Relaxed crystal structures

Ti3Cd2B4 (P-3m1), relaxed in r2SCAN:
{"group": "P-3m1", "cell": {"a": 3.044, "c": 13.686}, "sites": [["Ti", "1a", 0, 0, 0], ["Ti", "2c", 0, 0, 0.2293], ["B", "2d", "1/3", "2/3", 0.1179], ["B", "2d", "2/3", "1/3", 0.1188], ["Cd", "2d", "1/3", "2/3", 0.4059]]}

Cd (P63/mmc), relaxed in r2SCAN:
{"group": "P6_3/mmc", "cell": {"a": 2.956, "c": 5.846}, "sites": [["Cd", "2c", "1/3", "2/3", 0.25]]}

Ti3Hg2B4 (P-3m1), relaxed in r2SCAN:
{"group": "P-3m1", "cell": {"a": 3.069, "c": 13.469}, "sites": [["Ti", "1a", 0, 0, 0], ["Ti", "2c", 0, 0, 0.2319], ["B", "2d", "1/3", "2/3", 0.1192], ["B", "2d", "2/3", "1/3", 0.1203], ["Hg", "2d", "1/3", "2/3", 0.4038]]}

Ti3Ga2B4 (P-3m1), relaxed in r2SCAN:
{"group": "P-3m1", "cell": {"a": 3.022, "c": 12.955}, "sites": [["Ti", "1a", 0, 0, 0], ["Ti", "2c", 0, 0, 0.2437], ["B", "2d", "1/3", "2/3", 0.1248], ["B", "2d", "2/3", "1/3", 0.1257], ["Ga", "2d", "1/3", "2/3", 0.4138]]}

Ti5Sn2B8 (P-3m1), relaxed in r2SCAN:
{"group": "P-3m1", "cell": {"a": 3.06, "c": 20.365}, "sites": [["Ti", "1a", 0, 0, 0], ["Ti", "2c", 0, 0, 0.1578], ["Ti", "2c", 0, 0, 0.3122], ["B", "2d", "1/3", "2/3", 0.0788], ["B", "2d", "2/3", "1/3", 0.0789], ["B", "2d", "1/3", "2/3", 0.2369], ["B", "2d", "2/3", "1/3", 0.2372], ["Sn", "2d", "1/3", "2/3", 0.428]]}

KTi5As6 (R-3m), relaxed in r2SCAN:
{"group": "R-3m", "cell": {"a": 3.694, "c": 59.252}, "sites": [["K", "3b", 0, 0, 0.5], ["Ti", "3a", 0, 0, 0], ["Ti", "6c", 0, 0, 0.051], ["Ti", "6c", 0, 0, 0.2322], ["As", "6c", 0, 0, 0.3081], ["As", "6c", 0, 0, 0.4088], ["As", "6c", 0, 0, 0.1252]]}

Ti3CdTlB4 (P3m1), relaxed in r2SCAN:
{"group": "P3m1", "cell": {"a": 3.083, "c": 13.716}, "sites": [["Ti", "1a", 0, 0, 0], ["Ti", "1a", 0, 0, 0.2261], ["Ti", "1a", 0, 0, 0.7732], ["B", "1b", "1/3", "2/3", 0.1167], ["B", "1c", "2/3", "1/3", 0.1172], ["B", "1b", "1/3", "2/3", 0.8821], ["B", "1c", "2/3", "1/3", 0.8831], ["Tl", "1b", "1/3", "2/3", 0.4038], ["Cd", "1c", "2/3", "1/3", 0.5984]]}

Ti9CdTlB16 (P3m1), relaxed in r2SCAN:
{"group": "P3m1", "cell": {"a": 3.041, "c": 33.14}, "sites": [["Ti", "1a", 0, 0, 0], ["Ti", "1a", 0, 0, 0.097], ["Ti", "1a", 0, 0, 0.1938], ["Ti", "1a", 0, 0, 0.2912], ["Ti", "1a", 0, 0, 0.3858], ["Ti", "1a", 0, 0, 0.903], ["Ti", "1a", 0, 0, 0.8062], ["Ti", "1a", 0, 0, 0.7088], ["Ti", "1a", 0, 0, 0.6141], ["B", "1b", "1/3", "2/3", 0.0485], ["B", "1c", "2/3", "1/3", 0.0485], ["B", "1b", "1/3", "2/3", 0.1455], ["B", "1c", "2/3", "1/3", 0.1455], ["B", "1b", "1/3", "2/3", 0.2425], ["B", "1c", "2/3", "1/3", 0.2425], ["B", "1b", "1/3", "2/3", 0.3397], ["B", "1c", "2/3", "1/3", 0.3399], ["B", "1b", "1/3", "2/3", 0.9515], ["B", "1c", "2/3", "1/3", 0.9515], ["B", "1b", "1/3", "2/3", 0.8545], ["B", "1c", "2/3", "1/3", 0.8546], ["B", "1b", "1/3", "2/3", 0.7575], ["B", "1c", "2/3", "1/3", 0.7576], ["B", "1b", "1/3", "2/3", 0.6599], ["B", "1c", "2/3", "1/3", 0.6603], ["Tl", "1b", "1/3", "2/3", 0.4597], ["Cd", "1c", "2/3", "1/3", 0.5413]]}

Ti3CdTlB4 (R3m), relaxed in r2SCAN:
{"group": "R3m", "cell": {"a": 3.087, "c": 40.748}, "sites": [["Ti", "3a", 0, 0, 0], ["Ti", "3a", 0, 0, 0.0763], ["Ti", "3a", 0, 0, 0.1524], ["Cd", "3a", 0, 0, 0.2752], ["Tl", "3a", 0, 0, 0.8783], ["B", "3a", 0, 0, 0.3702], ["B", "3a", 0, 0, 0.4491], ["B", "3a", 0, 0, 0.7033], ["B", "3a", 0, 0, 0.7822]]}

Ti3Tl2B4 (R-3m), relaxed in r2SCAN:
{"group": "R-3m", "cell": {"a": 3.12, "c": 41.079}, "sites": [["Ti", "3a", 0, 0, 0], ["Ti", "6c", 0, 0, 0.075], ["B", "6c", 0, 0, 0.3722], ["B", "6c", 0, 0, 0.2944], ["Tl", "6c", 0, 0, 0.2003]]}

Ti3Tl2B4 (R-3m), relaxed in r2SCAN:
{"group": "R-3m", "cell": {"a": 3.111, "c": 41.638}, "sites": [["Ti", "3a", 0, 0, 0], ["Ti", "6c", 0, 0, 0.0742], ["B", "6c", 0, 0, 0.3717], ["B", "6c", 0, 0, 0.2946], ["Tl", "6c", 0, 0, 0.4651]]}

Ti6TlB11 (R-3m), relaxed in r2SCAN:
{"group": "R-3m", "cell": {"a": 3.042, "c": 129.057}, "sites": [["Ti", "6c", 0, 0, 0.0125], ["Ti", "6c", 0, 0, 0.0374], ["Ti", "6c", 0, 0, 0.0623], ["Ti", "6c", 0, 0, 0.0872], ["Ti", "6c", 0, 0, 0.1122], ["Ti", "6c", 0, 0, 0.1365], ["B", "6c", 0, 0, 0.3333], ["B", "6c", 0, 0, 0.3582], ["B", "6c", 0, 0, 0.3084], ["B", "6c", 0, 0, 0.3831], ["B", "6c", 0, 0, 0.2835], ["B", "6c", 0, 0, 0.4081], ["B", "6c", 0, 0, 0.2586], ["B", "6c", 0, 0, 0.433], ["B", "6c", 0, 0, 0.2337], ["B", "6c", 0, 0, 0.458], ["B", "6c", 0, 0, 0.2086], ["Tl", "6c", 0, 0, 0.4886]]}

Ti6TlB11 (R-3m), relaxed in PBEsol:
{"group": "R-3m", "cell": {"a": 3.033, "c": 127.613}, "sites": [["Ti", "6c", 0, 0, 0.0125], ["Ti", "6c", 0, 0, 0.0373], ["Ti", "6c", 0, 0, 0.0623], ["Ti", "6c", 0, 0, 0.0871], ["Ti", "6c", 0, 0, 0.1121], ["Ti", "6c", 0, 0, 0.1365], ["B", "6c", 0, 0, 0.3333], ["B", "6c", 0, 0, 0.3582], ["B", "6c", 0, 0, 0.3084], ["B", "6c", 0, 0, 0.3831], ["B", "6c", 0, 0, 0.2835], ["B", "6c", 0, 0, 0.408], ["B", "6c", 0, 0, 0.2586], ["B", "6c", 0, 0, 0.433], ["B", "6c", 0, 0, 0.2337], ["B", "6c", 0, 0, 0.458], ["B", "6c", 0, 0, 0.2086], ["Tl", "6c", 0, 0, 0.4886]]}

Ti6TlB11 (P-6m2), relaxed in r2SCAN:
{"group": "P-6m2", "cell": {"a": 3.042, "c": 43.026}, "sites": [["Ti", "2g", 0, 0, 0.0374], ["Ti", "2g", 0, 0, 0.112], ["Ti", "2g", 0, 0, 0.1868], ["Ti", "2g", 0, 0, 0.2614], ["Ti", "2g", 0, 0, 0.3364], ["Ti", "2g", 0, 0, 0.4094], ["B", "1c", "1/3", "2/3", 0], ["B", "1e", "2/3", "1/3", 0], ["B", "2h", "1/3", "2/3", 0.0747], ["B", "2i", "2/3", "1/3", 0.0747], ["B", "2h", "1/3", "2/3", 0.1494], ["B", "2i", "2/3", "1/3", 0.1494], ["B", "2h", "1/3", "2/3", 0.2241], ["B", "2i", "2/3", "1/3", 0.2241], ["B", "2h", "1/3", "2/3", 0.2989], ["B", "2i", "2/3", "1/3", 0.2989], ["B", "2h", "1/3", "2/3", 0.3738], ["B", "2i", "2/3", "1/3", 0.3741], ["Tl", "2h", "1/3", "2/3", 0.4659]]}

Ti6TlB11 (R3m), relaxed in r2SCAN:
{"group": "R3m", "cell": {"a": 3.036, "c": 132.552}, "sites": [["Ti", "3a", 0, 0, 0.0125], ["Ti", "3a", 0, 0, 0.0368], ["Ti", "3a", 0, 0, 0.0611], ["Ti", "3a", 0, 0, 0.0853], ["Ti", "3a", 0, 0, 0.1097], ["Ti", "3a", 0, 0, 0.1334], ["Ti", "3a", 0, 0, 0.9882], ["Ti", "3a", 0, 0, 0.964], ["Ti", "3a", 0, 0, 0.9397], ["Ti", "3a", 0, 0, 0.9154], ["Ti", "3a", 0, 0, 0.8911], ["Ti", "3a", 0, 0, 0.8673], ["B", "3a", 0, 0, 0.3337], ["B", "3a", 0, 0, 0.358], ["B", "3a", 0, 0, 0.3094], ["B", "3a", 0, 0, 0.3822], ["B", "3a", 0, 0, 0.2851], ["B", "3a", 0, 0, 0.4065], ["B", "3a", 0, 0, 0.2609], ["B", "3a", 0, 0, 0.4308], ["B", "3a", 0, 0, 0.2366], ["B", "3a", 0, 0, 0.4552], ["B", "3a", 0, 0, 0.2122], ["B", "3a", 0, 0, 0.667], ["B", "3a", 0, 0, 0.6913], ["B", "3a", 0, 0, 0.6427], ["B", "3a", 0, 0, 0.7156], ["B", "3a", 0, 0, 0.6185], ["B", "3a", 0, 0, 0.7399], ["B", "3a", 0, 0, 0.5942], ["B", "3a", 0, 0, 0.7642], ["B", "3a", 0, 0, 0.5699], ["B", "3a", 0, 0, 0.7885], ["B", "3a", 0, 0, 0.5455], ["Tl", "3a", 0, 0, 0.4857], ["Tl", "3a", 0, 0, 0.1817]]}

Ti6TlB11 (Pmmn), relaxed in r2SCAN:
{"group": "Pmmn", "origin": 2, "cell": {"a": 3.034, "b": 5.243, "c": 44.673}, "sites": [["Ti", "2a", 0.25, 0.25, 0.0361], ["Ti", "2a", 0.25, 0.25, 0.1081], ["Ti", "2a", 0.25, 0.25, 0.1802], ["Ti", "2a", 0.25, 0.25, 0.2522], ["Ti", "2a", 0.25, 0.25, 0.3245], ["Ti", "2a", 0.25, 0.25, 0.3942], ["Ti", "2a", 0.25, 0.25, 0.6042], ["Ti", "2a", 0.25, 0.25, 0.6755], ["Ti", "2a", 0.25, 0.25, 0.7478], ["Ti", "2a", 0.25, 0.25, 0.8198], ["Ti", "2a", 0.25, 0.25, 0.8919], ["Ti", "2a", 0.25, 0.25, 0.9639], ["Tl", "2b", 0.25, 0.75, 0.476], ["Tl", "2b", 0.25, 0.75, 0.552], ["B", "4e", 0.25, 0.5825, 0.6394], ["B", "4e", 0.25, 0.5833, 0], ["B", "4e", 0.25, 0.5833, 0.0721], ["B", "4e", 0.25, 0.5833, 0.1442], ["B", "4e", 0.25, 0.5833, 0.2162], ["B", "4e", 0.25, 0.5833, 0.2884], ["B", "4e", 0.25, 0.5833, 0.7117], ["B", "4e", 0.25, 0.5833, 0.7838], ["B", "4e", 0.25, 0.5833, 0.8558], ["B", "4e", 0.25, 0.5833, 0.9279], ["B", "4e", 0.25, 0.5841, 0.3609]]}

Ti6TlB11 (Cmmm), relaxed in r2SCAN:
{"group": "Cmmm", "cell": {"a": 90.25, "b": 5.239, "c": 3.033}, "sites": [["Ti", "4g", 0.0178, 0, 0], ["Ti", "4g", 0.0535, 0, 0], ["Ti", "4g", 0.0892, 0, 0], ["Ti", "4g", 0.1249, 0, 0], ["Ti", "4g", 0.1607, 0, 0], ["Ti", "4g", 0.1959, 0, 0], ["Ti", "4h", 0.4822, 0, 0.5], ["Ti", "4h", 0.4465, 0, 0.5], ["Ti", "4h", 0.4108, 0, 0.5], ["Ti", "4h", 0.3751, 0, 0.5], ["Ti", "4h", 0.3393, 0, 0.5], ["Ti", "4h", 0.3047, 0, 0.5], ["B", "4i", 0, 0.3333, 0], ["B", "4j", 0, 0.1667, 0.5], ["B", "8p", 0.0357, 0.3333, 0], ["B", "8q", 0.0357, 0.1667, 0.5], ["B", "8p", 0.0714, 0.3333, 0], ["B", "8q", 0.0714, 0.1667, 0.5], ["B", "8p", 0.1071, 0.3333, 0], ["B", "8q", 0.1071, 0.1667, 0.5], ["B", "8p", 0.1428, 0.3333, 0], ["B", "8q", 0.1428, 0.1667, 0.5], ["B", "8p", 0.1786, 0.3326, 0], ["B", "8q", 0.1787, 0.166, 0.5], ["Tl", "4g", 0.278, 0, 0], ["Tl", "4h", 0.2375, 0, 0.5]]}
